Relaxed surfaces of PtRh2Mg4 (I4/mmm)

Miller indices refer to the conventional cell with roughly a = 3.1 Å, c = 22.4 Å. A slab's termination, or an adsorbate's site, needn't be the most stable one. Unless it was free, the lattice is the bulk crystal's, which may come from another functional.

A (001) slab (4 Mg, 1 Pt and 2 Rh atoms), relaxed in RPBE:
7
Lattice="3.195 0 0 0 3.195 0 0 0 23.6237" pbc="T T F"
Mg 0 0 7.199
Rh 1.597 1.597 8.604
Mg 0 0 10.19
Pt 1.597 1.597 11.812
Mg 0 0 13.434
Rh 1.597 1.597 15.02
Mg 0 0 16.425

A (001) slab with H added as an adsorbate (1 H, 16 Mg, 4 Pt and 8 Rh atoms), relaxed in RPBE with the first 16 atoms held:
29
Lattice="6.3899 0 0 0 6.3899 0 0 0 23.6237" pbc="T T F"
Mg 0 0 5.949
Mg 3.195 0 5.949
Mg 0 3.195 5.949
Mg 3.195 3.195 5.949
Rh 1.597 1.597 7.354
Rh 4.792 1.597 7.354
Rh 1.597 4.792 7.354
Rh 4.792 4.792 7.354
Mg 0 0 8.94
Mg 3.195 0 8.94
Mg 0 3.195 8.94
Mg 3.195 3.195 8.94
Pt 1.597 1.597 10.562
Pt 4.792 1.597 10.562
Pt 1.597 4.792 10.562
Pt 4.792 4.792 10.562
Mg 0.003 0.003 12.155
Mg 3.192 0.003 12.155
Mg 0.003 3.192 12.155
Mg 3.192 3.192 12.155
Rh 4.793 1.597 13.735
Rh 1.598 4.792 13.735
Rh 4.793 4.792 13.718
Rh 1.598 1.597 13.83
Mg 3.231 3.231 15.142
Mg 6.354 3.231 15.143
Mg 3.231 6.354 15.142
Mg 6.354 6.354 15.143
H 1.6 1.597 15.502

A (001) slab with CO added as an adsorbate (1 C, 16 Mg, 1 O, 4 Pt and 8 Rh atoms), relaxed in RPBE with the first 16 atoms held:
30
Lattice="6.3899 0 0 0 6.3899 0 0 0 23.6237" pbc="T T F"
Mg 0 0 5.949
Mg 3.195 0 5.949
Mg 0 3.195 5.949
Mg 3.195 3.195 5.949
Rh 1.597 1.597 7.354
Rh 4.792 1.597 7.354
Rh 1.597 4.792 7.354
Rh 4.792 4.792 7.354
Mg 0 0 8.94
Mg 3.195 0 8.94
Mg 0 3.195 8.94
Mg 3.195 3.195 8.94
Pt 1.597 1.597 10.562
Pt 4.792 1.597 10.562
Pt 1.597 4.792 10.562
Pt 4.792 4.792 10.562
Mg 0.018 0.018 12.152
Mg 3.179 0.018 12.152
Mg 0.018 3.179 12.152
Mg 3.179 3.179 12.152
Rh 4.794 1.599 13.724
Rh 1.599 4.794 13.724
Rh 4.794 4.794 13.651
Rh 1.6 1.6 14.157
Mg 3.31 3.31 15.158
Mg 6.279 3.309 15.158
Mg 3.309 6.279 15.159
Mg 6.28 6.28 15.159
C 1.603 1.603 16.023
O 1.608 1.608 17.229

A (001) slab with CO added as an adsorbate (1 C, 16 Mg, 1 O, 4 Pt and 8 Rh atoms), relaxed in RPBE with the first 16 atoms held:
30
Lattice="6.3899 0 0 0 6.3899 0 0 0 23.6237" pbc="T T F"
Mg 0 0 5.949
Mg 3.195 0 5.949
Mg 0 3.195 5.949
Mg 3.195 3.195 5.949
Rh 1.597 1.597 7.354
Rh 4.792 1.597 7.354
Rh 1.597 4.792 7.354
Rh 4.792 4.792 7.354
Mg 0 0 8.94
Mg 3.195 0 8.94
Mg 0 3.195 8.94
Mg 3.195 3.195 8.94
Pt 1.597 1.597 10.562
Pt 4.792 1.597 10.562
Pt 1.597 4.792 10.562
Pt 4.792 4.792 10.562
Mg 0 0 12.19
Mg 3.195 0 12.193
Mg 0 3.195 12.202
Mg 3.195 3.195 12.189
Rh 1.589 1.605 13.765
Rh 4.801 1.605 13.765
Rh 1.589 4.784 13.765
Rh 4.8 4.784 13.765
Mg 0 0 15.176
Mg 3.195 0 15.162
Mg 3.195 3.195 15.177
Mg 0 3.195 15.268
C 0 3.185 17.596
O 0 3.179 18.748

A (001) slab (16 Mg, 4 Pt and 8 Rh atoms), relaxed in RPBE with the first 16 atoms held:
28
Lattice="6.3899 0 0 0 6.3899 0 0 0 23.6237" pbc="T T F"
Mg 0 0 5.949
Mg 3.195 0 5.949
Mg 0 3.195 5.949
Mg 3.195 3.195 5.949
Rh 1.597 1.597 7.354
Rh 4.792 1.597 7.354
Rh 1.597 4.792 7.354
Rh 4.792 4.792 7.354
Mg 0 0 8.94
Mg 3.195 0 8.94
Mg 0 3.195 8.94
Mg 3.195 3.195 8.94
Pt 1.597 1.597 10.562
Pt 4.792 1.597 10.562
Pt 1.597 4.792 10.562
Pt 4.792 4.792 10.562
Mg 0 0 12.186
Mg 3.195 0 12.186
Mg 0 3.195 12.186
Mg 3.195 3.195 12.186
Rh 1.598 1.598 13.77
Rh 4.792 1.598 13.77
Rh 1.598 4.792 13.77
Rh 4.792 4.792 13.77
Mg 0 0 15.174
Mg 3.195 0 15.174
Mg 0 3.195 15.174
Mg 3.195 3.195 15.174
